Relaxed structures: Pm-3m SrTiO3(110) on F-43m BP(110)

2 cells of SrTiO3(110) on 3 of BP(110), with [1-10] along [1-1-2]; the film is strained by +0.5% and +0.5% in the plane and −0.2% along its normal. The learned potential PET-MAD placed the film on the substrate, for up to three pairs of terminations. DFT then relaxed up to 6 Å on each side of the interface, with the rest of the substrate held and the rest of the film rigid, and the same atoms of each slab alone.

The interface (42 B, 42 O, 42 P, 14 Sr and 14 Ti atoms), relaxed in r2SCAN+rVV10:
154
Lattice="3.201 4.527 0 -6.4021 4.527 0 0 0 56" pbc="T T F"
P 0 1.087 7.441
P -3.201 5.614 7.441
P 0 5.614 7.441
B -1.599 2.029 7.912
B -4.801 6.556 7.912
B -1.599 6.556 7.912
B 0 0.004 9.16
P -4.801 3.427 9.183
P -1.6 3.427 9.183
P 1.601 3.427 9.183
B -3.201 4.531 9.16
B 0 4.531 9.16
P 0.001 1.128 10.78
B -1.599 2.262 10.793
P -3.2 5.655 10.78
P 0.001 5.655 10.78
B -4.801 6.789 10.793
B -1.6 6.789 10.793
B 0 0 12.387
P -4.802 3.395 12.387
P -1.601 3.395 12.387
P 1.601 3.395 12.387
B -3.201 4.527 12.387
B 0 4.527 12.387
P 0 1.132 13.987
B -1.6 2.264 13.987
B 1.6 2.263 13.987
P -3.201 5.659 13.987
P 0 5.659 13.987
B -1.601 6.79 13.987
B 0 0 15.588
P -4.802 3.395 15.588
P -1.601 3.395 15.588
P 1.601 3.395 15.588
B -3.201 4.527 15.588
B 0 4.527 15.588
P 0 1.132 17.188
B -1.6 2.264 17.188
B 1.6 2.263 17.188
P -3.201 5.659 17.188
P 0 5.659 17.188
B -1.601 6.79 17.188
B 0 0 18.789
P -4.802 3.395 18.789
P -1.601 3.395 18.789
P 1.601 3.395 18.789
B -3.201 4.527 18.789
B 0 4.527 18.789
P 0 1.132 20.389
B -1.6 2.264 20.389
B 1.6 2.263 20.389
P -3.201 5.659 20.389
P 0 5.659 20.389
B -1.601 6.79 20.389
B 0 0 21.99
P -4.802 3.395 21.99
P -1.601 3.395 21.99
P 1.601 3.395 21.99
B -3.201 4.527 21.99
B 0 4.527 21.99
P 0 1.137 23.588
B -1.594 2.27 23.613
P -3.203 5.649 23.59
P 0.005 5.659 23.603
B -4.799 6.788 23.58
B -1.604 6.782 23.581
P -1.591 3.405 25.23
P 1.606 3.394 25.172
B -3.208 4.495 25.184
B 0.02 4.534 25.221
P -1.609 7.899 25.178
B -3.202 9.045 25.18
B -1.613 6.711 26.731
B -4.764 6.756 26.737
P -0.002 1.203 26.794
P -3.213 5.605 26.773
P 0.022 5.676 26.832
B -1.601 2.323 26.888
B -3.198 8.796 27.963
P 1.625 3.366 28.325
P -1.665 7.781 28.347
B -3.339 4.518 28.43
B 0.084 4.58 28.466
P -1.589 3.454 28.569
O -3.782 5.242 29.589
O 0.353 5.242 29.757
Sr -0.553 0.71 30.939
Sr -3.632 2.891 31.029
O 1.028 2.698 31.132
Ti -0.487 4.135 31.087
Ti -3.73 6.294 31.065
O -1.903 5.261 31.291
O -2.834 7.648 32.111
O -1.385 2.784 32.243
O 0.465 4.975 32.447
O -4.313 5.171 32.427
Ti -2.078 1.762 33.745
O -3.708 2.776 33.709
Ti -5.293 4.03 33.72
O -0.379 0.674 33.762
Sr 1.127 2.866 33.754
Sr -2.066 5.128 33.802
O -2.916 7.35 35.002
O -1.259 2.919 35.053
O -4.443 5.051 35.137
O 0.39 5.14 35.138
Sr -0.453 0.602 36.48
Sr -3.654 2.865 36.48
O 1.148 2.865 36.48
Ti -0.453 3.997 36.48
O -2.053 5.129 36.48
Ti -3.654 6.261 36.48
O -1.253 2.865 37.857
O -4.454 5.129 37.857
O 0.347 5.129 37.857
O -2.854 7.392 37.857
O -0.453 0.602 39.234
Ti -2.053 1.734 39.234
O -3.654 2.865 39.234
Sr 1.148 2.865 39.234
Ti -5.255 3.997 39.234
Sr -2.053 5.129 39.234
O -1.253 2.865 40.611
O -4.454 5.129 40.611
O 0.347 5.129 40.611
O -2.854 7.392 40.611
Sr -0.453 0.602 41.988
Sr -3.654 2.865 41.988
O 1.148 2.865 41.988
Ti -0.453 3.997 41.988
O -2.053 5.129 41.988
Ti -3.654 6.261 41.988
O -1.253 2.865 43.365
O -4.454 5.129 43.365
O 0.347 5.129 43.365
O -2.854 7.392 43.365
O -0.462 0.591 44.743
O -3.663 2.854 44.743
Sr 1.166 2.892 44.708
Sr -2.035 5.155 44.708
Ti -2.018 1.786 44.753
Ti -5.219 4.05 44.753
O 0.243 4.979 45.968
O -2.958 7.242 45.968
O -1.367 2.707 46.246
O -4.567 4.971 46.246
Sr -0.412 0.663 47.473
Sr -3.613 2.926 47.473
Ti -0.294 4.219 47.515
Ti -3.495 6.483 47.515
O 1.056 2.738 47.625
O -2.144 5.002 47.625
O 0.511 5.365 48.549
O -2.69 7.629 48.549

The strained slab of Pm-3m SrTiO3(110) alone (42 O, 14 Sr and 14 Ti atoms), relaxed in r2SCAN+rVV10:
70
Lattice="3.201 4.527 0 -6.4021 4.527 0 0 0 32" pbc="T T F"
O -4.602 4.878 6.705
O 0.498 5.3 6.706
Sr -0.452 0.561 7.742
Sr -3.652 2.825 7.741
O 1.149 2.825 7.729
O -2.052 5.089 7.73
Ti -0.299 4.175 7.781
Ti -3.807 6.005 7.781
O -1.382 2.641 8.914
O -2.723 7.537 8.915
O 0.234 4.928 9.338
O -4.34 5.25 9.338
O -0.455 0.564 10.48
Ti -2.015 1.73 10.471
O -3.656 2.828 10.479
Sr 1.15 2.825 10.519
Ti -5.276 3.909 10.47
Sr -2.052 5.087 10.518
O -1.209 2.888 11.771
O -2.897 7.291 11.77
O -4.496 5.029 11.945
O 0.39 5.149 11.945
Sr -0.451 0.562 13.234
Sr -3.652 2.825 13.234
O 1.149 2.825 13.234
Ti -0.451 3.957 13.234
O -2.052 5.088 13.234
Ti -3.652 6.22 13.234
O -1.252 2.825 14.611
O -4.453 5.088 14.611
O 0.349 5.088 14.611
O -2.852 7.352 14.611
O -0.451 0.562 15.988
Ti -2.052 1.693 15.988
O -3.652 2.825 15.988
Sr 1.149 2.825 15.988
Ti -5.253 3.957 15.988
Sr -2.052 5.088 15.988
O -1.252 2.825 17.365
O -4.453 5.088 17.365
O 0.349 5.088 17.365
O -2.852 7.352 17.365
Sr -0.451 0.562 18.742
Sr -3.652 2.825 18.742
O 1.149 2.825 18.742
Ti -0.451 3.957 18.742
O -2.052 5.088 18.742
Ti -3.652 6.22 18.742
O -1.252 2.825 20.119
O -4.453 5.088 20.119
O 0.349 5.088 20.119
O -2.852 7.352 20.119
O -0.46 0.55 21.497
Ti -2.017 1.746 21.506
O -3.661 2.814 21.497
Sr 1.168 2.851 21.462
Ti -5.218 4.009 21.506
Sr -2.033 5.115 21.462
O 0.244 4.938 22.721
O -2.957 7.202 22.721
O -1.365 2.667 23
O -4.566 4.931 23
Sr -0.411 0.622 24.226
Sr -3.612 2.886 24.226
Ti -0.292 4.179 24.269
Ti -3.493 6.442 24.269
O 1.058 2.698 24.379
O -2.143 4.961 24.379
O 0.513 5.325 25.302
O -2.688 7.588 25.302
